Relaxed structures: amorphous La32Zr29Mg21Hf18 oxide

A learned potential made each cell by melting and quenching, and DFT then relaxed it at 0 K.

A cell of the glass, with its volume free (Hf7La12Mg8O62Zr11), relaxed in r2SCAN+rVV10:
100
Lattice="11.2436 0 0 0 11.2436 0 0 0 11.2436" pbc="T T T"
Hf 0.477 11.221 0.021
O 5.032 6.129 0.187
O 4.209 9.334 0.221
O 4.488 0.871 0.329
Mg 5.683 2.458 0.362
O 1.447 1.739 0.721
O 10.47 4.12 0.71
O 1.651 6.688 0.653
O 7.581 2.058 0.936
Mg 6.846 6.185 0.931
Hf 11.026 6.114 1.18
Hf 8.551 3.976 1.356
O 8.373 9.691 1.521
La 3.716 7.408 1.737
O 10.619 8.129 1.71
Zr 3.278 2.271 1.831
Mg 4.481 10.644 1.759
O 10.787 11.147 1.793
O 9.014 5.995 1.862
O 5.129 2.849 2.218
O 6.538 7.37 2.436
La 0.168 2.665 2.53
O 7.064 4.741 2.636
O 6.249 11.162 2.6
O 3.376 0.584 2.877
O 9.159 2.786 2.937
O 0.325 5.166 2.916
Zr 10.051 9.594 2.937
Zr 7.706 1.319 2.956
O 4.676 9.133 3.094
Zr 6.863 9.209 3.107
O 2.442 3.421 3.294
O 3.742 5.939 3.619
Hf 8.029 6.267 3.719
O 1.993 7.799 3.878
O 8.617 8.259 3.867
O 8.894 11.225 3.986
Zr 1.742 5.727 4.132
La 5.17 4.154 4.155
O 0.484 1.433 4.435
O 6.811 2.149 4.454
La 4.823 0.262 4.731
O 11.069 9.807 4.724
O 6.405 6.379 4.915
O 6.338 9.633 5.083
La 4.55 7.845 5.26
O 8.518 5.087 5.352
O 0.104 6.681 5.372
Zr 10.335 0.443 5.51
Zr 1.037 8.374 5.583
Mg 8.066 3.114 5.656
O 4.193 2.424 5.761
La 1.871 2.329 5.944
O 1.759 4.636 5.859
O 3.034 10.158 5.868
O 9.748 2.323 6.169
O 4.686 5.621 6.504
O 2.639 7.381 6.482
O 6.011 0.675 6.897
La 10.578 4.955 6.942
Hf 6.792 5.783 6.91
O 6.63 3.647 6.951
O 0.736 0.551 7.095
La 7.293 10.034 7.225
O 9.438 10.977 7.214
Zr 2.853 5.583 7.415
O 6.491 7.783 7.391
Zr 5.15 2.296 7.589
O 0.748 9.133 7.678
Zr 2.315 10.514 7.658
Mg 10.195 1.798 8.104
O 0.47 3.117 8.055
O 8.57 5.372 8.108
O 3.572 0.954 8.308
O 0.966 5.982 8.254
O 3.505 3.774 8.351
Mg 10.519 10.167 8.666
O 3.53 9.272 8.77
O 8.459 2.193 8.922
O 6.095 5.522 8.887
Mg 7.416 3.815 9.024
O 3.495 6.343 9.254
O 6.064 10.491 9.417
O 5.727 2.876 9.632
La 5.503 7.852 9.575
O 8.791 9.68 9.573
La 1.931 2.456 9.658
La 1.425 7.645 9.697
O 10.597 0.753 9.867
Mg 8.609 6.027 9.908
Hf 4.564 4.735 9.994
O 2.076 11.132 10.018
Hf 4.184 10.826 10.058
La 7.998 0.598 10.274
O 11.187 9.406 10.549
O 10.273 6.805 10.586
O 7.596 7.463 10.795
O 7.643 4.633 10.94
O 3.56 3.487 11.242
Zr 9.258 8.579 11.214

A cell of the glass, with its volume free (Hf7La12Mg8O62Zr11), relaxed in r2SCAN+rVV10:
100
Lattice="11.0486 0 0 0 11.0486 0 0 0 11.0486" pbc="T T T"
O 10.376 7.409 -0.001
Zr 5.186 0.066 0.139
O 8.581 2.154 0.281
O 4.671 6.04 0.411
La 3.404 3.898 0.681
La 1.605 0.445 0.894
O 5.55 2.034 0.942
Zr 8.941 0.169 0.961
O 7.553 6.808 0.987
O 10.115 4.925 1.093
Hf 0.698 6.471 1.347
Zr 6.992 8.693 1.437
O 3.856 10.792 1.634
O 6.89 10.829 1.572
O 2.112 7.889 1.682
O 10.988 1.995 1.912
O 10.285 10.123 1.994
Zr 9.293 3.254 2.081
Mg 5.865 5.935 2.052
O 2.645 2.242 2.171
O 1.728 4.991 2.204
Mg 6.842 1.766 2.514
O 5.362 7.949 2.451
O 8.692 1.281 2.835
O 7.475 3.772 2.777
O 10.545 7.196 2.837
Mg 4.133 1.374 2.869
Mg 1.184 3.239 2.993
O 4.659 4.588 3.014
O 7.884 8.507 3.412
La 3.437 9.205 3.411
O 1.267 10.555 3.427
Mg 10.515 0.765 3.474
Hf 10.964 9.012 3.628
O 10.312 4.062 3.685
O 5.637 1.956 4.007
O 6.647 5.972 4.082
La 8.907 5.984 4.088
La 2.891 5.679 4.186
O 3.617 0.276 4.391
Mg 6.031 7.799 4.37
O 1.603 8.021 4.448
Zr 5.928 4.024 4.552
O 5.886 10.012 4.628
O 9.78 10.39 4.659
O 2.031 3.705 4.805
Zr 7.85 9.844 4.946
Mg 1.898 0.611 5.124
O 0.189 1.542 5.165
O 4.25 7.637 5.182
O 7.788 3.718 5.513
O 10.329 8.097 5.617
Hf 5.023 0.555 5.754
La 0.067 3.702 5.926
O 4.647 4.998 6.039
O 7.622 8.33 6.268
Hf 1.193 8.111 6.425
O 1.391 10.122 6.37
O 7.615 0.319 6.456
O 5.58 2.396 6.53
O 9.505 5.646 6.499
O 1.937 6.221 6.578
O 3.182 1.166 6.757
Zr 7.581 2.363 6.883
La 10.371 0.21 6.95
Zr 4.063 6.947 7.069
Hf 9.223 7.503 7.288
O 4.867 10.38 7.351
O 9.619 2.469 7.513
La 3.658 3.363 7.656
O 2.778 8.458 7.854
O 1.327 3.863 8.028
Mg 8.89 4.675 8.1
Zr 2.735 10.659 8.081
O 0.092 7.497 8.169
O 5.521 7.589 8.227
O 9.319 9.388 8.271
O 1.031 0.687 8.431
O 7.348 3.52 8.503
La 6.725 9.627 8.519
O 3.466 5.681 8.638
Zr 1.223 5.744 8.708
O 8.268 6.534 8.881
O 10.35 4.927 9.39
La 5.876 5.726 9.607
O 6.575 0.746 9.695
La 10.994 2.515 9.716
O 4.962 3.495 9.74
O 3.625 10.891 9.911
Zr 10.439 9.195 10.058
O 1.348 9.358 10.302
Hf 6.764 2.684 10.362
O 10.375 0.191 10.516
O 1.933 2.474 10.607
O 1.737 6.061 10.618
La 3.311 8.021 10.729
Hf 8.992 5.933 10.821
O 5.658 9.12 10.835
O 7.514 4.515 10.876
O 8.479 9.42 11.025

A cell of the glass, with its volume free (Hf7La12Mg8O62Zr11), relaxed in r2SCAN+rVV10:
100
Lattice="11.0791 0 0 0 11.0791 0 0 0 11.0791" pbc="T T T"
Hf 4.312 6.165 0.09
Zr 10.163 8.749 0.053
O 4.358 1.769 0.56
O 7.115 2.691 0.782
O 9.839 2.745 0.791
O 10.048 10.69 0.831
O 8.632 5.161 0.865
O 6.091 5.891 1.132
O 2.121 10.63 1.05
O 1.851 2.362 1.151
O 8.382 8.107 1.196
O 0.548 8.16 1.162
O 3.506 4.734 1.349
O 0.571 4.917 1.311
O 3.769 7.694 1.445
O 6.581 10.946 1.48
Hf 3.16 0.994 1.924
La 8.671 1.025 1.986
La 6.003 8.656 2.121
Hf 9.815 4.349 2.243
Mg 0.972 6.595 2.277
La 5.704 3.917 2.387
Zr 1.796 3.622 2.792
Mg 8.872 7.331 2.928
La 0.721 9.842 3.048
O 3.637 2.699 3.208
Mg 3.472 6.939 3.228
Mg 5.948 0.484 3.25
O 10.336 6.067 3.252
O 10.856 3.042 3.389
O 4.082 0.093 3.51
O 1.614 1.104 3.547
O 8.205 4.136 3.524
O 2.232 5.415 3.552
O 1.588 7.784 3.737
O 9.927 0.297 3.776
O 7.17 7.361 3.818
O 9.995 8.5 3.996
O 4.847 5.516 4.094
O 6.708 10.08 4.155
O 6.529 1.964 4.286
O 4.386 8.181 4.537
Zr 0.01 1.52 4.882
Zr 3.137 1.492 5.013
O 1.83 3.331 5.006
Zr 0.011 7.032 5.081
Hf 5.922 6.842 5.32
Mg 5.209 9.758 5.349
O 1.497 9.923 5.276
Zr 3.266 4.817 5.38
La 8.576 9.679 5.447
Hf 8.51 4.232 5.472
Mg 2.628 8.366 5.512
O 4.433 3.011 5.8
O 10.058 5.419 5.922
O 1.904 6.5 5.973
O 9.911 2.789 6.096
O 4.449 0.276 6.214
Hf 6.052 1.691 6.255
O 7.31 5.652 6.279
O 10.033 0.208 6.351
O 1.578 1.304 6.359
O 4.474 6.113 6.599
O 10.275 8.103 6.618
O 6.191 8.482 6.644
O 7.428 0.331 6.908
O 7.48 3.052 6.855
Zr 8.968 1.545 7.549
O 2.903 4.477 7.486
La 0.818 10.28 7.463
La 0.832 3.469 7.618
O 2.655 8.522 7.653
La 9.336 6.445 8.047
Zr 2.653 6.52 8.019
La 5.457 4.388 8.11
Mg 3.962 0.387 8.177
O 5.258 1.913 8.266
O 0.682 5.91 8.329
O 10.746 1.44 8.547
Zr 5.851 8.401 8.744
O 4.526 6.876 9.074
O 2.33 0.15 9.202
O 7.807 7.997 9.156
O 5.013 10.124 9.239
O 10.04 4.248 9.3
O 8.12 1.863 9.428
O 7.435 5.156 9.511
O 0.287 9.453 9.722
O 1.502 3.591 9.908
O 4.595 4.394 10.121
Hf 0.528 5.322 10.314
O 2.266 6.521 10.259
O 9.964 6.806 10.344
La 6.112 0.993 10.41
La 2.56 9.111 10.446
Zr 8.47 3.58 10.494
La 0.539 1.133 10.638
Zr 7.601 6.692 10.933
O 5.891 7.938 10.85
Mg 3.193 3.348 10.98

A cell of the glass, with its volume free (Hf7La12Mg8O62Zr11), relaxed in r2SCAN+rVV10:
100
Lattice="11.1646 0 0 0 11.1646 0 0 0 11.1646" pbc="T T T"
Zr 5.688 0.93 0.182
Mg 1.214 0.971 0.175
Zr 7.818 4.274 0.247
O 4.179 2.593 0.425
O 4.612 10.321 0.372
O 7.219 2.314 0.465
La 9.121 0.94 0.931
O 9.614 8.82 0.872
La 0.25 3.952 1.216
O 1.615 10.541 1.272
O 3.079 8.192 1.382
O 6.217 4.909 1.451
O 0.088 6.454 1.522
Mg 2.19 6.458 1.665
O 7.068 8.119 1.703
O 0.197 1.696 1.772
O 5.697 0.593 2.28
O 8.68 4.901 2.354
Mg 1.569 8.986 2.509
La 4.921 9.353 2.469
Zr 7.026 6.263 2.663
O 8.344 10.672 2.728
La 4.485 3.193 2.75
O 2.975 5.05 2.756
Zr 9.047 8.907 2.784
Mg 1.375 0.538 2.989
O 8.284 2.041 3.005
O 2.712 1.923 3.527
O 10.947 4.13 3.535
O 10.904 8.971 3.467
O 1.771 7.29 3.593
O 5.36 6.798 3.723
O 2.593 10.171 3.791
Zr 7.038 0.631 3.938
Hf 8.969 3.566 3.913
O 8.396 7.342 3.931
La 10.843 6.395 3.965
O 5.966 10.071 4.402
O 5.613 1.983 4.542
Zr 3.335 6.174 4.496
O 0.427 0.565 4.867
O 7.516 4.41 4.974
La 1.284 2.953 5.053
O 4.094 4.439 5.175
La 3.876 0.384 5.266
La 1.134 9.191 5.49
O 8.284 0.357 5.584
O 9.886 2.781 5.575
O 1.517 5.395 5.591
O 3.483 8.026 5.576
Mg 5.822 3.542 5.743
La 6.347 8.083 5.728
Zr 10.136 0.77 6.26
O 10.503 7.062 6.3
O 2.974 2.156 6.443
O 10.488 9.946 6.943
O 7.905 9.034 7.018
O 5.183 10.054 7.003
O 6.711 2.273 7.088
O 2.45 10.379 7.094
Mg 3.545 4.019 7.176
La 8.347 3.897 7.298
Zr 0.624 5.795 7.423
O 5.463 4.51 7.485
O 5.054 7.208 7.45
Hf 3.725 8.781 7.494
O 7.85 6.304 7.627
Hf 9.185 7.756 7.73
O 0.588 1.283 7.789
O 1.845 7.58 7.808
La 7.128 0.07 7.865
O 10.748 4.085 7.898
O 9.179 1.624 8.111
Mg 2.592 1.148 8.161
O 2.256 5.043 8.441
Mg 5.702 2.878 8.665
O 3.713 2.799 8.793
Zr 5.977 6.059 8.806
O 10.699 6.615 9.004
La 0.304 10.091 8.975
Zr 10.763 2.409 9.152
O 5.697 1.067 9.387
O 3.654 8.453 9.527
O 7.03 4.288 9.566
Hf 2.533 6.756 9.626
O 9.317 8.725 9.551
O 6.497 7.78 9.78
O 2.263 0.01 9.85
O 4.282 5.592 9.96
O 10.673 0.645 10.327
Hf 3.148 3.804 10.339
O 1.338 2.798 10.444
O 1.195 8.224 10.519
O 9.681 3.346 10.909
Hf 7.717 8.69 10.927
Zr 10.444 7.218 10.968
Hf 2.85 9.622 11.041
O 7.377 10.65 10.976
O 1.948 5.432 11.123
O 8.627 6.33 11.154

A cell of the glass, with its volume free (Hf6La12Mg8O60Zr11), relaxed in r2SCAN+rVV10:
97
Lattice="11.0151 0 0 0 11.0151 0 0 0 11.0151" pbc="T T T"
Zr 9.612 8.178 0.075
O 10.219 2.724 0.176
O 2.428 10.152 0.171
O 7.121 0.181 0.359
O 6.51 5.279 0.425
O 8.931 6.6 1.228
O 4.885 7.26 1.231
O 4.265 0.856 1.339
Mg 4.938 9.204 1.327
La 6.083 2.749 1.416
Hf 6.902 6.95 1.486
O 9.218 0.898 1.622
Mg 3.783 5.758 1.641
O 1.953 6.471 1.685
La 2.489 2.387 1.814
O 9.371 9.205 1.813
La 1.728 8.879 2.089
O 8.355 3.594 2.332
O 6.679 8.926 2.35
Zr 7.792 10.648 2.339
Zr 10.165 2.572 2.351
O 4.197 4.076 2.43
O 0.741 3.762 2.47
O 0.698 1.043 2.832
O 3.803 9.469 2.874
O 6.388 0.907 3.212
Mg 4.439 0.213 3.279
O 7.052 6.224 3.391
La 9.09 7.94 3.776
La 1.124 5.529 3.91
Hf 8.01 4.634 4.011
O 0.328 9.322 3.977
O 3.732 1.873 4.104
O 8.896 10.444 4.14
O 9.748 5.7 4.184
Mg 4.471 4.284 4.337
O 2.571 7.297 4.345
Hf 10.784 0.25 4.437
O 9.885 2.202 4.454
O 6.271 3.467 4.48
La 4.874 8.212 4.7
O 7.198 8.511 5.125
Zr 5.827 1.549 5.302
O 2.657 4.152 5.263
O 4.977 10.682 5.276
O 1.526 0.322 5.712
O 5.017 5.767 5.696
Zr 2.598 2.189 5.805
O 7.465 0.764 6.018
O 8.159 4.633 6.046
La 1.356 8.607 5.954
Hf 8.153 9.881 6.117
O 0.78 6.326 6.303
O 9.689 8.424 6.279
O 10.093 0.117 6.514
O 3.649 8.598 6.677
O 4.25 1.832 6.772
La 9.105 2.315 6.843
Hf 6.279 4.861 6.984
La 2.925 5.9 7.111
O 6.656 2.879 7.186
La 9.653 6.11 7.16
Mg 4.18 10.501 7.167
O 1.195 2.402 7.379
Hf 0.807 0.388 7.782
O 7.65 9.265 7.952
O 0.559 9.427 8.193
O 4.704 4.671 8.295
Mg 9.677 8.998 8.335
O 9.817 3.954 8.414
O 7.154 5.877 8.39
O 2.69 10.935 8.529
O 5.406 0.159 8.706
O 7.937 0.834 8.799
Zr 6.286 1.984 8.918
O 1.895 4.664 8.859
O 10.614 1.268 9.109
O 9.633 7.199 9.233
O 2.765 7.313 9.255
Zr 0.52 3.252 9.474
Mg 3.512 3.692 9.621
Mg 1.867 9.06 9.611
Zr 6.931 9.909 9.733
La 5.174 6.668 9.824
O 9.203 9.959 10.105
Zr 3.793 0.322 10.327
O 4.82 2.336 10.253
O 2.178 2.303 10.416
O 7.559 2.723 10.445
O 4.971 9.512 10.433
Zr 9.056 1.113 10.547
La 8.72 4.864 10.462
O 0.091 4.979 10.635
Zr 1.672 6.153 10.61
O 7.249 8.065 10.723
O 3.512 5.2 10.859
O 0.646 8.046 10.987

A cell of the glass, with its volume free (Hf7La12Mg8O62Zr11), relaxed in r2SCAN+rVV10:
100
Lattice="11.1096 0 0 0 11.1096 0 0 0 11.1096" pbc="T T T"
O 10.721 7.077 0.055
La 8.657 0.169 0.24
La 3.541 7.79 0.169
Hf 3.729 0.313 0.415
O 10.5 4.374 0.387
O 4.968 1.917 0.499
O 11.001 10.916 0.637
Zr 1.196 5.622 0.918
O 8.214 8.87 0.948
Zr 3.834 3.671 0.991
O 5.774 7.886 0.973
O 3.566 5.659 1.144
Mg 0.936 9.275 1.198
La 0.636 2.129 1.268
O 8.181 2.151 1.415
O 2.829 9.915 1.447
Mg 9.002 3.886 1.699
Hf 9.335 7.165 1.66
O 5.355 10.61 1.742
O 1.928 7.406 1.918
O 2.897 1.506 2.072
Zr 6.631 8.967 2.448
O 8.356 5.547 2.515
O 10.666 8.801 2.514
La 6.315 1.556 2.592
O 1.858 4.211 2.562
O 10.894 6.122 2.557
O 7.973 10.672 2.65
O 4.698 3.694 2.849
O 10.335 3.214 2.992
La 3.778 5.917 3.448
O 8.411 8.028 3.447
O 5.898 7.151 3.503
Mg 0.734 7.557 3.555
La 3.529 10.471 3.631
Hf 9.46 9.939 3.682
Mg 0.337 4.732 3.777
O 10.492 0.551 3.995
La 2.783 2.679 4.343
O 5.97 9.79 4.326
Zr 8.392 5.975 4.523
O 3.65 8.31 4.497
O 4.766 1.36 4.628
O 7.703 1.446 4.63
Hf 9.559 2.329 4.658
O 1.757 6.181 4.799
O 8.247 4.003 5.073
O 0.953 8.913 5.079
O 2.299 0.546 5.32
Zr 5.633 8.001 5.261
O 0.327 3.613 5.393
O 10.115 6.158 5.468
O 8.877 9.898 5.631
O 4.108 4.109 5.676
Mg 7.044 10.913 5.663
La 6.188 2.916 5.805
O 7.261 6.899 5.899
Hf 2.308 7.791 6.019
La 0.235 10.954 6.27
O 4.306 6.737 6.414
O 9.852 1.623 6.502
Zr 0.283 5.049 6.842
O 6.151 9.197 7.015
O 6.229 0.904 7.191
La 3.71 0.381 7.284
La 8.595 8.303 7.411
O 3.236 9.049 7.424
O 1.243 6.873 7.485
Zr 3.896 4.65 7.629
O 1.951 4.223 7.752
O 5.903 3.872 7.983
O 1.488 0.833 8.1
Zr 4.902 7.882 8.163
O 10.919 9.535 8.347
La 8.821 2.405 8.385
O 3.793 2.599 8.4
O 10.377 4.242 8.359
O 9.917 6.843 8.633
O 6.833 7.041 8.762
Mg 6.374 10.716 8.808
O 4.354 6.152 9.007
Mg 1.948 2.679 9.158
Zr 0.576 7.698 9.288
Mg 6.337 5.214 9.441
O 7.914 9.627 9.415
O 4.613 0.381 9.591
Hf 5.487 2.347 9.595
O 7.198 1.27 9.723
O 8.011 4.195 9.694
Zr 0.606 10.97 9.702
O 10.211 1.258 9.777
O 5.206 8.971 9.791
Hf 9.554 5.346 9.985
O 1.846 6.424 10.241
O 1.54 9.176 10.356
Zr 7.077 8.11 10.516
O 2.075 1.047 10.606
O 5.184 4.093 10.591
O 2.006 3.64 11.053
O 8.2 6.46 11.092
